Relaxed structures from a DFT study of the reaction Si-H* + Hf(NEtMe)4 → Si-Hf(NEtMe)3* + HNEtMe (ligand exchange on a hydrogen-ended surface) on Si(100)-(2×1), with one H on each dimer atom

They can include metastable forms and reference structures, such as a clean host or a free molecule. Learned potentials proposed many of the starting structures, and made any amorphous part.

A slab (C9H47HfN3Si56), relaxed in r2SCAN+rVV10 with the first 32 atoms held:
116
Lattice="10.8715 0 0 0 10.8715 0 0 0 30" pbc="T T F"
H 0.806 0.806 6.006
H 6.239 0.804 6
H 1.912 1.912 6.006
H 7.35 1.914 6
H 3.524 3.524 6.006
H 8.957 3.522 6
H 4.63 4.63 6.006
H 10.068 4.632 6
H 0.804 6.239 6
H 6.242 6.242 6.006
H 7.348 7.348 6.006
H 1.914 7.35 6
H 3.522 8.957 6
H 8.959 8.959 6.006
H 4.632 10.068 6
H 10.066 10.066 6.006
Si 0 0 6.928
Si 5.436 0 6.928
Si 2.718 2.718 6.928
Si 8.154 2.718 6.928
Si 0 5.436 6.928
Si 5.436 5.436 6.928
Si 2.718 8.154 6.928
Si 8.154 8.154 6.928
Si 4.077 1.359 8.287
Si 9.513 1.359 8.287
Si 1.359 4.077 8.287
Si 6.795 4.077 8.287
Si 4.077 6.795 8.287
Si 9.513 6.795 8.287
Si 1.359 9.513 8.287
Si 6.795 9.513 8.287
Si 8.133 0.024 9.645
Si 5.464 2.693 9.642
Si 10.845 2.74 9.644
Si 8.177 5.408 9.648
Si 2.693 5.463 9.64
Si 0.022 8.134 9.641
Si 5.414 8.175 9.643
Si 2.741 10.85 9.647
Si 1.347 1.353 10.919
Si 4.081 4.081 10.905
Si 6.798 6.797 10.92
Si 9.516 9.515 10.919
Si 6.804 1.364 11.088
Si 9.503 4.063 11.094
Si 1.353 6.796 11.077
Si 4.087 9.517 11.084
Si 2.712 2.727 12.206
Si 5.439 5.432 12.23
Si 8.153 8.165 12.233
Si 10.859 0.003 12.252
Si 8.162 2.697 12.522
Si 10.858 5.437 12.474
Si 2.713 8.161 12.467
Si 5.461 10.87 12.486
Si 4.005 1.446 13.68
Si 1.424 4.004 13.701
Si 6.714 4.152 13.741
Si 4.146 6.728 13.698
Si 9.43 6.875 13.718
Si 6.922 9.466 13.745
Si 1.28 9.581 13.723
Si 9.569 1.228 13.789
Si 2.236 0.511 14.9
Si 0.519 2.208 14.925
Si 4.88 3.247 14.914
Si 3.198 4.953 14.913
Si 7.629 5.965 14.94
Si 5.931 7.677 14.896
Si 10.349 8.664 14.937
Si 8.632 10.365 15.138
H 2.688 0.145 16.275
H 0.19 2.593 16.334
H 5.155 2.878 16.331
H 2.828 5.318 16.316
H 8.001 5.608 16.347
H 5.533 8.094 16.269
H 10.775 8.203 16.3
H 6.775 1.406 17.07
H 7.483 3.008 17.068
H 0.11 0.327 17.222
C 7.198 2.182 17.732
H 1.157 9.873 17.669
Hf 8.569 10.617 17.941
H 7.96 7.837 18.091
C 0.517 10.657 18.099
H 5.382 7.609 18.17
H 2.115 1.228 18.274
H 10.314 3.547 18.314
H 6.379 2.525 18.381
H 8.779 4.412 18.399
N 8.309 1.647 18.496
H 6.308 6.241 18.792
N 10.276 10.054 18.82
C 1.358 0.765 18.909
N 7.151 9.575 18.928
C 9.481 3.802 18.971
C 6.064 7.293 18.957
C 7.344 8.123 18.958
H 0.733 1.556 19.328
C 8.817 2.542 19.517
H 0.453 8.378 19.55
H 1.874 0.263 19.728
H 5.186 9.731 19.712
H 9.861 4.416 19.791
H 6.218 0.278 19.934
H 5.546 7.369 19.913
H 7.922 7.838 19.853
C 10.672 9.189 19.905
C 6.211 10.059 19.92
H 9.529 1.982 20.128
H 7.988 2.834 20.183
H 9.792 8.739 20.365
H 0.342 9.73 20.69
H 6.471 9.705 20.929
